Relaxed crystal structures

RbCuZnTe2 (I-4m2), relaxed in HSEsol:
{"group": "I-4m2", "cell": {"a": 4.272, "c": 15.146}, "sites": [["Rb", "2a", 0, 0, 0], ["Cu", "2c", 0, 0.5, 0.25], ["Zn", "2d", 0, 0.5, 0.75], ["Te", "4e", 0, 0, 0.3558]]}

RbCuHgTe2 (I-4m2), relaxed in HSEsol:
{"group": "I-4m2", "cell": {"a": 4.417, "c": 15.241}, "sites": [["Rb", "2a", 0, 0, 0], ["Cu", "2c", 0, 0.5, 0.25], ["Hg", "2d", 0, 0.5, 0.75], ["Te", "4e", 0, 0, 0.3627]]}

RbAgHgTe2 (I-4m2), relaxed in HSEsol:
{"group": "I-4m2", "cell": {"a": 4.529, "c": 15.262}, "sites": [["Rb", "2a", 0, 0, 0], ["Ag", "2c", 0, 0.5, 0.25], ["Hg", "2d", 0, 0.5, 0.75], ["Te", "4e", 0, 0, 0.3666]]}

Rb2Hg2Te3 (I4/mmm), no spin, relaxed in HSEsol:
{"group": "I4/mmm", "cell": {"a": 4.62, "c": 23.166}, "sites": [["Te", "2a", 0, 0, 0], ["Rb", "4e", 0, 0, 0.4236], ["Te", "4e", 0, 0, 0.1723], ["Hg", "4d", 0, 0.5, 0.25]]}

Rb2Cu3GaTe4 (C222), relaxed in HSEsol:
{"group": "C222", "cell": {"a": 15.068, "b": 6.023, "c": 6.009}, "sites": [["Ga", "2a", 0, 0, 0], ["Cu", "2b", 0, 0.5, 0], ["Cu", "2c", 0.5, 0, 0.5], ["Cu", "2d", 0, 0, 0.5], ["Rb", "4k", 0.25, 0.25, 0.752], ["Te", "8l", 0.1047, 0.2484, 0.2486]]}

RbAgHgTe2 (P3m1), relaxed in HSEsol:
{"group": "P3m1", "cell": {"a": 4.696, "c": 8.708}, "sites": [["Rb", "1a", 0, 0, 0], ["Te", "1b", "1/3", "2/3", 0.2833], ["Ag", "1b", "1/3", "2/3", 0.69], ["Te", "1c", "2/3", "1/3", 0.72], ["Hg", "1c", "2/3", "1/3", 0.3965]]}

RbAgHgTe2 (P2/m), relaxed in HSEsol:
{"group": "P2/m", "cell": {"a": 8.123, "b": 4.656, "c": 8.576, "beta": 93.44}, "sites": [["Rb", "1a", 0, 0, 0], ["Rb", "1e", 0.5, 0.5, 0], ["Ag", "2m", 0.3061, 0, 0.6168], ["Hg", "2n", 0.8106, 0.5, 0.6232], ["Te", "2m", 0.3567, 0, 0.2777], ["Te", "2n", 0.8511, 0.5, 0.2824]]}

RbAgHgTe2 (Cccm), relaxed in HSEsol:
{"group": "Cccm", "cell": {"a": 6.212, "b": 15.442, "c": 6.657}, "sites": [["Ag", "4a", 0, 0, 0.25], ["Hg", "4b", 0, 0.5, 0.25], ["Rb", "4f", 0.25, 0.75, 0], ["Te", "8l", 0.2511, 0.1137, 0]]}
